Relaxed surfaces of PtO3Sr2 (Imm2)

Miller indices refer to the conventional cell with roughly a = 4.0 Å, b = 64.6 Å, c = 3.6 Å. A slab's termination, or an adsorbate's site, needn't be the most stable one. Unless it was free, the lattice is the bulk crystal's, which may come from another functional.

A (010) slab (15 O, 5 Pt and 10 Sr atoms), relaxed in r2SCAN+rVV10:
30
Lattice="3.5661 0 0 0 3.9477 0 0 0 45.4218" pbc="T T F"
O 0.024 0 7.69
Sr 1.726 1.974 7.869
Pt 0.069 0 9.747
O 3.345 1.974 9.726
Sr 1.731 1.974 11.668
O 0.018 0 11.816
Sr 3.53 0 14.228
O 1.771 1.974 14.229
O 0.035 0 16.639
Sr 1.718 1.974 16.811
Pt 0.046 0 18.672
O 3.297 1.974 18.737
O 3.269 0 20.696
Sr 1.595 1.974 20.724
Pt 0.004 0 22.711
O 3.226 1.974 22.711
O 3.269 0 24.726
Sr 1.595 1.974 24.698
O 3.297 1.974 26.685
Pt 0.046 0 26.75
Sr 1.718 1.974 28.611
O 0.035 0 28.783
Sr 3.53 0 31.194
O 1.771 1.974 31.192
O 0.018 0 33.606
Sr 1.731 1.974 33.753
Pt 0.069 0 35.675
O 3.345 1.974 35.695
Sr 1.726 1.974 37.552
O 0.024 0 37.732

A (121) slab (60 O, 20 Pt and 40 Sr atoms), relaxed in r2SCAN+rVV10 with the first 48 atoms held:
120
Lattice="5.3199 0 0 -0.2695 32.4018 0 0 0 25.6914" pbc="T T F"
Sr 2.701 11.003 10.83
O -0.012 10.858 10.876
O 1.423 32.314 11.041
Pt -0.047 12.904 11.083
Sr 2.694 14.785 11.147
O -0.016 14.959 11.217
O 1.646 3.868 11.417
O 2.644 17.223 11.403
Sr 0.034 17.407 11.362
Pt 2.613 19.273 11.605
Sr 0.041 21.19 11.665
O 2.648 21.325 11.734
O 0.011 23.74 11.906
Sr 2.687 23.736 11.888
O 2.637 26.134 12.14
Sr 0.044 26.311 12.08
O 1.607 12.788 12.191
O 2.858 30.196 12.227
Pt 2.629 28.158 12.315
Sr 0.126 30.217 12.31
Sr 0.395 1.775 12.634
O 3.128 1.809 12.556
Pt 2.656 32.185 12.615
O 4.267 19.207 12.717
Pt 2.898 3.806 12.975
Sr 0.314 5.666 13.043
O 2.907 5.832 13.131
O 0.28 8.232 13.291
Sr 2.956 8.238 13.274
O 4.306 28.134 13.405
O 2.918 10.642 13.513
Sr 0.31 10.787 13.467
Pt 2.883 12.688 13.72
O 4.352 32.098 13.678
Sr 0.303 14.569 13.785
O 2.913 14.743 13.855
O 0.253 17.007 14.04
Sr 2.963 17.191 14
O 4.575 3.652 14.054
Pt 0.223 19.057 14.242
Sr 2.97 20.974 14.302
O 0.258 21.109 14.371
Sr 0.296 23.52 14.526
O 2.94 23.524 14.544
Sr 2.974 26.095 14.717
O 4.537 12.572 14.828
O 0.247 25.917 14.777
O 0.468 29.98 14.865
O 2.398 6.764 6.716
Pt 3.036 5.247 7.696
Sr 0.237 6.44 7.655
Sr 2.715 8.782 8.056
O -0.019 8.746 8.243
O 2.44 11.125 8.293
Sr -0.077 11.213 8.292
Pt 2.265 13.189 8.396
O 3.455 28.401 8.515
Sr 5.054 15.094 8.564
O 2.264 15.234 8.641
Pt 4.77 19.527 8.714
O 3.767 0.054 8.824
O 4.872 17.517 8.755
Sr 2.346 17.658 8.803
O 3.744 3.99 9.004
Sr 2.394 21.401 9.114
O 4.916 21.502 9.071
Sr -0.186 23.923 9.357
Sr 2.429 26.458 9.433
O 4.066 13.06 9.54
O 2.427 23.879 9.451
O 5.032 26.323 9.58
Pt 4.993 28.339 9.632
Sr 2.478 30.385 9.56
O -0.132 30.366 9.788
Sr 2.743 1.941 9.943
Pt -0.264 32.362 9.894
O 0.025 1.952 10.24
Pt 0.031 3.99 10.151
O 0.118 6.019 10.313
O 1.224 19.4 10.262
Sr 2.806 5.867 10.579
O 2.737 8.424 10.601
Sr 0.109 8.445 10.681
O 1.278 28.25 10.866
Pt 0.277 27.947 14.931
Sr 3.086 30.009 14.911
Pt 0.354 31.949 15.213
O 0.866 1.553 15.307
Sr 3.454 1.551 15.365
Pt 0.637 3.586 15.567
O 0.533 5.595 15.619
O 1.655 18.968 15.584
O 3.119 7.999 15.723
Sr 3.166 5.427 15.755
Sr 0.45 8.011 15.808
O 0.527 10.422 15.999
Sr 3.163 10.522 16.126
O 1.793 27.889 16.177
Pt 0.606 12.45 16.268
O 0.551 14.485 16.347
Sr 3.186 14.354 16.452
O 3.209 16.835 16.527
O 1.86 31.778 16.468
Sr 0.51 16.926 16.694
O 2.202 3.374 16.765
Pt 3.262 18.865 16.773
O 3.205 20.926 16.851
Sr 0.509 20.797 16.992
O 0.547 23.387 16.988
Sr 3.159 23.306 17.057
Sr 0.644 25.835 17.31
O 2.154 12.35 17.368
O 3.384 25.79 17.393
Sr 1.028 29.723 17.589
Sr 1.302 1.335 17.811
O 4.811 18.789 17.865
Pt 3.64 27.661 17.894
O 4.115 0.89 17.988
O 3.806 29.531 18.249
Pt 3.868 31.439 18.211

A (101) slab (60 O, 20 Pt and 40 Sr atoms), relaxed in r2SCAN+rVV10 with the first 55 atoms held:
120
Lattice="5.3199 0 0 -2.6599 32.2936 0 0 0 25.985" pbc="T T F"
O 3.128 2.014 11.607
O 0.468 30.279 11.607
Sr 0.395 1.986 11.688
Sr -2.265 30.307 11.688
Pt 2.926 0 11.831
Sr 0.314 5.898 11.778
O 0.28 8.475 11.815
Sr 2.956 8.48 11.797
O 2.918 10.896 11.84
Sr 0.31 11.036 11.782
Sr 0.303 14.831 11.79
O 2.913 15.011 11.845
O 0.253 17.283 11.845
Sr 2.963 17.462 11.79
Sr 2.97 21.258 11.782
O 0.258 21.398 11.84
Sr 0.296 23.814 11.797
O 2.94 23.818 11.815
Sr 2.974 26.396 11.778
Pt 2.898 4.038 11.861
O 2.907 6.07 11.852
Pt 2.883 12.951 11.879
Pt 0.223 19.342 11.879
O 0.247 26.223 11.852
Pt 0.238 28.255 11.861
O 4.622 0 12.898
O 4.575 3.973 12.95
O 1.915 28.32 12.95
O -0.783 12.926 12.993
O 1.877 19.367 12.993
O 0.737 2.014 14.254
Sr 3.325 1.986 14.334
O -1.923 30.279 14.254
Sr 0.665 30.307 14.334
Sr 3.243 5.898 14.424
Sr 0.566 8.48 14.443
Sr 3.239 11.036 14.428
Sr 3.233 14.831 14.436
Sr 0.573 17.462 14.436
Sr 0.579 21.258 14.428
Sr 3.226 23.814 14.443
Sr 0.583 26.396 14.424
Pt 0.535 0 14.477
Pt 0.508 4.038 14.508
O 0.516 6.07 14.498
O 3.21 8.475 14.461
O 0.527 10.896 14.486
Pt 0.492 12.951 14.525
O 0.523 15.011 14.491
O 3.183 17.283 14.491
Pt 3.152 19.342 14.525
O 3.187 21.398 14.486
O 0.55 23.818 14.461
O -2.144 26.223 14.498
Pt -2.152 28.255 14.508
O 1.034 19.39 8.089
Pt 4.897 -0.001 8.639
O 4.979 1.928 8.674
O 2.317 30.364 8.667
Pt 4.972 3.913 8.831
Pt 2.317 28.382 8.824
Sr 2.447 1.995 9.15
O -0.173 5.879 9.142
Sr 0.028 17.469 9.132
Sr 0.047 21.295 9.147
O 2.492 26.421 9.141
Sr 2.634 5.86 9.214
Sr 2.732 10.95 9.224
Pt -0.162 12.916 9.185
Sr 2.703 14.894 9.224
Pt 2.576 19.378 9.221
Sr -0.022 26.426 9.206
Sr -0.214 30.297 9.15
Sr 0.078 8.429 9.261
O -0.056 10.821 9.258
O -0.089 14.977 9.252
O 2.623 17.321 9.294
O 2.656 21.446 9.282
O 0.026 23.925 9.35
Sr 2.739 23.855 9.259
O 2.677 8.398 9.354
O 1.656 12.916 10.335
O 1.521 0.001 10.434
O -1.123 19.37 10.427
O 1.508 3.978 10.48
O -1.151 28.316 10.481
O -0.703 19.348 15.785
O -0.672 32.29 15.828
O 1.954 4.023 15.851
O 1.925 12.969 15.875
O -0.7 28.25 15.851
O 3.706 2.003 16.748
O 1.043 30.277 16.749
O 0.723 8.481 16.908
O -1.862 23.763 16.905
Pt 3.57 4.031 17.047
O 3.458 6.05 16.987
Sr 3.381 8.485 16.979
O 3.458 10.908 16.966
O 3.531 15.01 16.972
Sr 0.76 23.806 16.986
O 0.822 26.223 16.989
Pt 0.923 28.248 17.046
Pt 0.97 32.288 17.003
Sr 0.783 5.974 17.134
Sr 0.761 10.994 17.125
Pt 3.551 12.954 17.052
O 1 17.39 17.133
Sr 3.531 17.456 17.062
O 0.966 21.341 17.096
Sr 3.501 21.269 17.058
Sr -1.852 26.315 17.13
Sr 0.9 2.017 17.213
Sr 0.827 14.862 17.165
Sr -1.755 30.265 17.209
Pt 1.096 19.363 17.33
O -0.201 4.023 18.131
O 2.476 28.255 18.128
O 2.526 32.286 18.071
O -0.231 12.941 18.164

A (141) slab (60 O, 20 Pt and 40 Sr atoms), relaxed in r2SCAN+rVV10 with the first 45 atoms held:
120
Lattice="5.3199 0 0 2.121 32.7244 0 0 0 25.6365" pbc="T T F"
O 6.696 28.194 11.026
Pt 2.613 19.079 11.129
Pt 2.898 3.552 11.248
O 1.607 12.568 11.19
Sr 5.36 20.985 11.343
O 2.648 21.114 11.423
Sr 5.634 5.4 11.466
O 2.907 5.558 11.567
O 6.743 32.123 11.618
Sr 2.687 23.505 11.771
O 5.331 23.507 11.79
Sr 2.956 7.945 11.903
O 5.6 7.938 11.92
O 4.267 18.924 12.232
O 2.637 25.874 12.215
Sr 5.364 26.056 12.17
O 4.575 3.311 12.312
O 2.918 10.322 12.336
Sr 5.63 10.47 12.301
Pt 2.629 27.878 12.553
O 2.858 29.916 12.63
Pt 2.883 12.345 12.707
Sr 5.446 29.931 12.714
Sr 5.623 14.214 12.923
O 2.913 14.382 13.006
Pt 2.656 31.868 13.176
O 0.737 1.167 13.281
Sr 2.963 16.811 13.348
Sr 3.325 1.127 13.356
O 5.573 16.624 13.374
O 4.306 27.766 13.638
Pt 5.543 18.651 13.74
O 4.537 12.14 13.802
Pt 0.508 3.124 13.859
Sr 2.97 20.557 13.955
O 5.578 20.686 14.034
Sr 3.243 4.972 14.078
O 0.516 5.13 14.179
O 4.352 31.695 14.229
O 2.94 23.079 14.401
Sr 5.616 23.077 14.383
Sr 0.566 7.517 14.514
O 3.21 7.51 14.531
O 1.877 18.496 14.843
Sr 2.974 25.628 14.781
O 5.134 2.535 7.307
Sr 4.989 15.056 7.814
Pt 0.591 0.907 7.949
Pt 5.195 4.373 7.935
O 2.042 15.481 7.957
O 4.792 17.648 8.092
Sr 2.256 17.74 8.129
Pt 4.763 19.612 8.198
Sr 2.915 2.415 8.285
O 3.83 12.976 8.744
Sr 2.392 21.404 8.833
O 4.932 21.517 8.761
O 3.489 28.434 8.771
Sr 2.698 5.955 8.945
O 5.28 6.073 8.905
O 3.469 32.365 9.185
Sr 5.153 23.904 9.265
Sr 5.447 8.423 9.408
O 2.445 23.847 9.352
O 2.732 8.334 9.492
Sr 2.465 26.424 9.536
Sr 2.762 10.953 9.651
O 5.098 26.269 9.67
O 5.343 10.74 9.817
O 6.528 19.338 9.828
O 1.519 3.808 9.873
Pt 5.038 28.275 9.861
Pt 5.261 12.762 10.043
Sr 2.474 30.28 10.045
Sr 2.576 14.652 10.159
O 5.224 14.801 10.331
O 5.069 30.277 10.343
Pt 5.067 32.29 10.402
O 3.142 1.605 10.562
Sr 5.299 17.276 10.688
O 2.61 17.086 10.754
Sr 0.412 1.609 10.863
Sr 3.181 10.093 14.789
O 5.606 25.452 14.813
O 5.821 9.911 15.083
Pt 5.624 27.447 15.119
O 1.926 2.822 15.199
Pt 5.88 11.969 15.338
O 5.839 29.475 15.332
Sr 3.153 29.484 15.41
Sr 3.207 13.896 15.515
O 5.841 13.996 15.462
O 3.753 0.731 15.741
Pt 5.726 31.462 15.736
O 3.223 16.275 15.851
Sr 5.86 16.392 15.996
Sr 0.883 0.6 16.224
Pt 3.282 18.266 16.257
Pt 3.553 2.65 16.37
O 1.769 27.248 16.383
O 2.182 11.909 16.465
O 3.216 20.293 16.496
O 3.415 4.648 16.645
Sr 5.856 20.151 16.591
Sr 0.731 4.525 16.749
O 5.866 22.708 16.816
O 0.633 7.058 16.924
Sr 3.164 22.629 16.882
O 7.275 31.149 16.907
Sr 3.244 6.975 17.056
O 5.109 2.449 17.445
O 4.821 18.102 17.366
O 3.357 25.025 17.401
Sr 5.974 25.138 17.352
Sr 5.711 9.312 17.655
Pt 2.891 10.598 17.709
Sr 6.279 29.088 17.846
O 3.739 28.691 17.971
Pt 3.633 26.827 18.082
O 3.485 8.948 18.471
